Relaxed point defects in NaCu3TiSe4 (P-43m)

Each is one defect in a periodic cell, named by the atoms that it adds and removes. Nearby atoms may have rearranged, and its site needn't be the most stable one. Unless it was free, the lattice is the bulk crystal's, which may come from another functional.

One Se vacancy (Cu24Na8Se31Ti8), relaxed in r2SCAN:
71
Lattice="11.7188 0 0 0 11.7188 0 11.7188 11.7188 11.7188" pbc="T T T"
Cu 8.881 2.858 0.006
Na 11.615 5.825 0.003
Cu 2.859 8.881 0.006
Na 5.826 11.615 0.003
Na 12.179 12.179 0.6
Se 10.153 10.153 1.437
Se 7.406 1.519 1.515
Se 1.519 7.406 1.515
Se 7.377 7.377 1.467
Se 10.25 4.141 1.592
Se 4.271 4.27 1.61
Se 4.141 10.249 1.592
Cu 8.795 5.776 2.823
Cu 5.776 8.794 2.823
Ti 8.761 8.76 2.819
Cu 11.641 8.755 2.841
Cu 8.755 11.641 2.841
Cu 14.573 5.87 2.932
Ti 14.553 8.812 2.917
Cu 5.87 14.572 2.932
Ti 8.812 14.553 2.917
Ti 14.624 14.624 3.04
Cu 13.888 12.137 3.194
Cu 12.138 13.888 3.194
Se 10.101 7.369 4.204
Se 7.369 10.1 4.204
Se 15.95 7.458 4.275
Se 13.107 10.1 4.311
Se 10.101 13.107 4.311
Se 15.997 13.264 4.348
Se 7.458 15.95 4.275
Se 13.264 15.997 4.348
Na 5.873 5.873 5.702
Cu 8.725 8.725 5.783
Na 11.69 5.937 5.862
Cu 14.6 8.823 5.863
Na 5.938 11.689 5.862
Cu 8.823 14.6 5.863
Cu 14.72 14.72 5.886
Na 11.752 11.751 5.962
Se 10.116 10.115 7.332
Se 13.269 7.463 7.448
Se 15.971 10.214 7.415
Se 7.464 13.269 7.448
Se 13.335 13.335 7.415
Se 10.214 15.971 7.415
Se 16.098 16.098 7.43
Se 19.092 19.092 7.395
Ti 8.762 8.762 8.732
Cu 11.691 8.849 8.779
Cu 17.547 8.815 8.751
Ti 14.592 8.881 8.826
Cu 8.849 11.691 8.779
Cu 14.62 11.765 8.817
Ti 8.881 14.592 8.826
Cu 11.765 14.619 8.817
Ti 14.704 14.704 8.76
Cu 17.656 14.7 8.786
Cu 8.815 17.547 8.751
Cu 14.701 17.655 8.786
Se 19.138 10.159 10.102
Se 16.092 13.32 10.134
Se 13.32 16.091 10.134
Se 10.16 19.138 10.102
Se 13.181 10.271 10.191
Se 10.271 13.18 10.191
Se 19.241 15.991 10.187
Se 15.991 19.241 10.187
Cu 15.014 15.013 11.439
Na 17.51 17.51 11.627
Cu 20.486 20.486 11.65
